Relaxed structures: Im-3m Nb(110) on P63/mmc Mg3BN3(10-10)

15 cells of Nb(110) on 2 of Mg3BN3(10-10), with [3-3-1] along [1-210]; the film is strained by −0.1% and −2.1% in the plane and +2.0% along its normal. The learned potential PET-MAD placed the film on the substrate, for up to three pairs of terminations. DFT then relaxed up to 6 Å on each side of the interface, with the rest of the substrate held and the rest of the film rigid, and the same atoms of each slab alone.

The interface (B24Mg72N72Nb75), relaxed in r2SCAN+rVV10:
243
Lattice="-7.0422 0 0 -3.5211 -15.99 0 0 0 43.2" pbc="T T F"
Mg -7.046 -13.956 7.548
Mg -3.525 -13.956 7.548
N -7.046 -11.991 7.551
N -3.525 -11.991 7.551
Mg -7.043 -10.025 7.557
Mg -3.522 -10.025 7.557
N -8.805 -14.749 8.341
N -5.284 -14.749 8.341
N -8.802 -9.223 8.341
N -5.281 -9.223 8.341
B -5.282 -7.861 8.407
B -1.761 -7.861 8.407
B -5.282 -0.121 8.411
B -1.761 -0.121 8.411
Mg -8.805 -11.997 8.478
Mg -5.284 -11.997 8.478
N -5.282 -6.549 8.556
N -1.761 -6.549 8.556
Mg -5.282 -4.013 8.621
Mg -1.761 -4.013 8.621
N -5.281 -1.433 8.558
N -1.76 -1.433 8.558
Mg -7.042 -6.063 9.491
Mg -3.521 -6.063 9.491
N -7.043 -3.999 9.468
N -3.522 -3.999 9.468
Mg -7.042 -1.937 9.481
Mg -3.521 -1.937 9.481
Mg -8.804 -14.047 10.45
Mg -5.283 -14.047 10.45
Mg -8.802 -9.938 10.449
Mg -5.281 -9.938 10.449
N -8.804 -11.992 10.5
N -5.283 -11.992 10.5
N -7.042 -14.661 11.482
N -3.52 -14.661 11.482
Mg -7.042 -11.993 11.507
Mg -3.521 -11.993 11.507
N -7.041 -9.326 11.482
N -3.52 -9.326 11.482
B -7.043 -7.986 11.512
B -3.522 -7.986 11.512
N -7.042 -6.65 11.542
N -3.521 -6.65 11.542
Mg -7.042 -3.995 11.523
Mg -3.52 -3.995 11.523
N -7.042 -1.349 11.538
N -3.521 -1.349 11.538
B -7.044 -0.012 11.509
B -3.523 -0.012 11.509
Mg -5.282 -6.031 12.521
Mg -1.761 -6.031 12.521
N -5.282 -3.997 12.521
N -1.76 -3.997 12.521
Mg -5.282 -1.964 12.521
Mg -1.761 -1.964 12.521
Mg -7.042 -14.026 13.537
Mg -3.521 -14.026 13.537
N -7.042 -11.992 13.537
N -3.521 -11.992 13.537
Mg -7.042 -9.959 13.537
Mg -3.521 -9.959 13.537
N -8.803 -14.65 14.554
N -5.282 -14.65 14.554
Mg -8.803 -11.992 14.554
Mg -5.282 -11.992 14.554
N -8.803 -9.334 14.554
N -5.282 -9.334 14.554
B -5.282 -7.995 14.554
B -1.76 -7.995 14.554
N -5.282 -6.655 14.554
N -1.76 -6.655 14.554
Mg -5.282 -3.997 14.554
Mg -1.76 -3.997 14.554
N -5.282 -1.339 14.554
N -1.76 -1.339 14.554
B -5.282 0 14.554
B -1.761 0 14.554
Mg -7.042 -6.031 15.57
Mg -3.521 -6.031 15.57
N -7.042 -3.997 15.57
N -3.521 -3.997 15.57
Mg -7.042 -1.964 15.57
Mg -3.521 -1.964 15.57
Mg -8.803 -14.026 16.587
Mg -5.282 -14.026 16.587
N -8.803 -11.992 16.587
N -5.282 -11.992 16.587
Mg -8.803 -9.959 16.587
Mg -5.282 -9.959 16.587
N -7.042 -14.65 17.603
N -3.521 -14.65 17.603
Mg -7.042 -11.992 17.603
Mg -3.521 -11.992 17.603
N -7.042 -9.334 17.603
N -3.521 -9.334 17.603
B -7.042 -7.995 17.603
B -3.521 -7.995 17.603
N -7.042 -6.655 17.603
N -3.521 -6.655 17.603
Mg -7.042 -3.997 17.603
Mg -3.521 -3.997 17.603
N -7.042 -1.339 17.603
N -3.521 -1.339 17.603
B -3.521 0 17.603
B 0 0 17.603
Mg -5.282 -6.031 18.619
Mg -1.761 -6.031 18.619
N -5.282 -3.997 18.619
N -1.76 -3.997 18.619
Mg -5.282 -1.964 18.619
Mg -1.761 -1.964 18.619
Mg -7.028 -14.013 19.663
Mg -3.543 -14.017 19.666
N -7.051 -11.982 19.675
N -3.525 -11.986 19.651
Mg -3.502 -9.954 19.666
Mg -7.068 -9.949 19.696
N -5.262 -6.706 20.609
N -1.811 -6.604 20.628
Mg -5.281 -3.962 20.633
N -5.275 -1.288 20.575
N -1.695 -1.316 20.556
B -5.263 -15.969 20.653
B -8.793 -15.937 20.661
N -8.8 -14.602 20.735
N -5.293 -14.636 20.712
Mg -8.824 -12.057 20.714
Mg -5.274 -11.933 20.718
N -8.821 -9.286 20.724
B -5.266 -8.05 20.696
B -1.791 -7.95 20.698
Mg -1.752 -4.021 20.671
N -5.267 -9.385 20.763
Mg -7.017 -1.877 21.537
Mg -3.472 -1.836 21.502
Mg -7.027 -6.128 21.562
Mg -3.567 -6.023 21.611
N -7 -4.021 21.718
N -3.553 -3.911 21.669
N -8.895 -12.015 22.75
Mg -5.374 -14.114 22.798
N -5.261 -12.015 22.753
Mg -8.901 -9.928 22.807
Mg -8.788 -14.08 22.851
Mg -5.173 -9.933 22.909
N -3.323 -0.624 23.144
N -7.221 -7.216 23.297
Mg -7.079 -11.91 23.631
N -6.957 -1.301 23.55
N -3.598 -6.309 23.713
Mg -3.693 -4.164 23.674
Mg -6.873 -3.534 23.688
Mg -3.562 -12.288 23.774
N -3.577 -14.633 23.883
N -7.074 -9.742 23.93
N -3.431 -8.986 23.905
Mg -1.553 -5.876 24.027
Mg -4.964 -1.435 24.037
Mg -1.876 -1.729 24.082
B -6.916 -15.667 24.218
N -7.116 -14.244 24.219
B -7.148 -8.344 24.164
Mg -5.621 -6.42 24.225
B -7.016 -0.027 24.248
B -3.458 -7.627 24.316
N -1.784 -3.79 24.326
N -5.194 -3.329 24.927
Nb -3.817 -14.417 26.046
Nb -7.191 -10.123 26.044
Nb -2.852 -9.202 26.014
Nb -6.45 -13.369 26.178
Nb -8.234 -15.412 26.265
Nb -3.426 -6.132 26.321
Nb -1.558 -3.853 26.257
Nb -6.692 -1.538 26.314
Nb -9.01 -12.237 26.418
Nb -4.659 -11.341 26.465
Nb -5.331 -8.155 26.497
Nb -7.873 -7.089 26.498
Nb -5.967 -4.717 26.454
Nb -4.052 -2.639 26.53
Nb -2.198 -0.46 26.576
Nb -6.063 -14.931 28.702
Nb -8.648 -13.881 28.655
Nb -4.186 -12.847 28.692
Nb -6.82 -11.781 28.674
Nb -9.397 -10.733 28.677
Nb -4.944 -9.692 28.714
Nb -7.545 -8.619 28.706
Nb -3.067 -7.583 28.695
Nb -5.626 -6.466 28.745
Nb -6.311 -3.238 28.726
Nb -6.955 -0.013 28.677
Nb -8.194 -5.436 28.756
Nb -3.717 -4.361 28.751
Nb -1.84 -2.163 28.757
Nb -4.435 -1.086 28.765
Nb -8.31 -15.523 31.072
Nb -3.85 -14.457 31.072
Nb -6.433 -13.391 31.072
Nb -9.015 -12.325 31.072
Nb -4.555 -11.259 31.072
Nb -7.137 -10.193 31.072
Nb -2.677 -9.127 31.072
Nb -5.259 -8.061 31.072
Nb -7.841 -6.995 31.072
Nb -3.381 -5.929 31.072
Nb -5.963 -4.863 31.072
Nb -1.503 -3.797 31.072
Nb -4.085 -2.731 31.072
Nb -6.667 -1.665 31.072
Nb -2.207 -0.599 31.072
Nb -6.08 -14.99 33.454
Nb -8.662 -13.924 33.454
Nb -4.202 -12.858 33.454
Nb -6.784 -11.792 33.454
Nb -9.366 -10.726 33.454
Nb -4.906 -9.66 33.454
Nb -7.488 -8.594 33.454
Nb -3.028 -7.528 33.454
Nb -5.61 -6.462 33.454
Nb -8.192 -5.396 33.454
Nb -3.732 -4.33 33.454
Nb -6.314 -3.264 33.454
Nb -1.854 -2.198 33.454
Nb -4.436 -1.132 33.454
Nb -7.019 -0.066 33.454
Nb -8.309 -15.527 35.715
Nb -3.849 -14.461 35.715
Nb -6.431 -13.395 35.715
Nb -9.013 -12.329 35.715
Nb -4.553 -11.263 35.715
Nb -7.135 -10.197 35.715
Nb -2.675 -9.131 35.715
Nb -5.257 -8.065 35.715
Nb -7.839 -6.999 35.715
Nb -3.379 -5.933 35.715
Nb -5.961 -4.867 35.715
Nb -1.501 -3.801 35.715
Nb -4.083 -2.735 35.715
Nb -6.666 -1.669 35.715
Nb -2.206 -0.603 35.715

The strained slab of Im-3m Nb(110) alone (Nb75), relaxed in r2SCAN+rVV10:
75
Lattice="-7.0422 0 0 -3.5211 -15.99 0 0 0 22.4" pbc="T T F"
Nb -8.307 -15.519 6.547
Nb -3.847 -14.453 6.547
Nb -6.429 -13.387 6.547
Nb -9.011 -12.321 6.547
Nb -4.551 -11.255 6.547
Nb -7.133 -10.189 6.547
Nb -2.673 -9.123 6.547
Nb -5.255 -8.057 6.547
Nb -7.837 -6.991 6.547
Nb -3.377 -5.925 6.547
Nb -5.959 -4.859 6.547
Nb -1.499 -3.793 6.547
Nb -4.082 -2.727 6.547
Nb -6.664 -1.661 6.547
Nb -2.204 -0.595 6.547
Nb -6.077 -14.985 8.836
Nb -8.659 -13.919 8.836
Nb -4.199 -12.853 8.836
Nb -6.781 -11.787 8.836
Nb -9.363 -10.721 8.836
Nb -4.903 -9.655 8.836
Nb -7.485 -8.589 8.836
Nb -3.025 -7.523 8.836
Nb -5.607 -6.457 8.836
Nb -8.19 -5.391 8.836
Nb -3.73 -4.325 8.836
Nb -6.312 -3.259 8.836
Nb -1.852 -2.193 8.836
Nb -4.434 -1.127 8.836
Nb -7.016 -0.061 8.836
Nb -8.307 -15.517 11.198
Nb -3.847 -14.451 11.198
Nb -6.429 -13.385 11.198
Nb -9.011 -12.319 11.198
Nb -4.551 -11.253 11.198
Nb -7.133 -10.187 11.198
Nb -2.673 -9.121 11.198
Nb -5.256 -8.055 11.198
Nb -7.838 -6.989 11.198
Nb -3.377 -5.923 11.198
Nb -5.96 -4.857 11.198
Nb -1.5 -3.791 11.198
Nb -4.082 -2.725 11.198
Nb -6.664 -1.659 11.198
Nb -2.204 -0.593 11.198
Nb -6.076 -14.985 13.58
Nb -8.658 -13.919 13.58
Nb -4.198 -12.853 13.58
Nb -6.78 -11.787 13.58
Nb -9.362 -10.721 13.58
Nb -4.902 -9.655 13.58
Nb -7.484 -8.589 13.58
Nb -3.025 -7.523 13.58
Nb -5.607 -6.457 13.58
Nb -8.189 -5.391 13.58
Nb -3.729 -4.325 13.58
Nb -6.311 -3.259 13.58
Nb -1.851 -2.193 13.58
Nb -4.433 -1.127 13.58
Nb -7.015 -0.061 13.58
Nb -8.305 -15.521 15.84
Nb -3.845 -14.455 15.84
Nb -6.428 -13.389 15.84
Nb -9.01 -12.323 15.84
Nb -4.55 -11.257 15.84
Nb -7.132 -10.191 15.84
Nb -2.672 -9.125 15.84
Nb -5.254 -8.059 15.84
Nb -7.836 -6.993 15.84
Nb -3.376 -5.927 15.84
Nb -5.958 -4.861 15.84
Nb -1.498 -3.795 15.84
Nb -4.08 -2.729 15.84
Nb -6.662 -1.663 15.84
Nb -2.202 -0.597 15.84
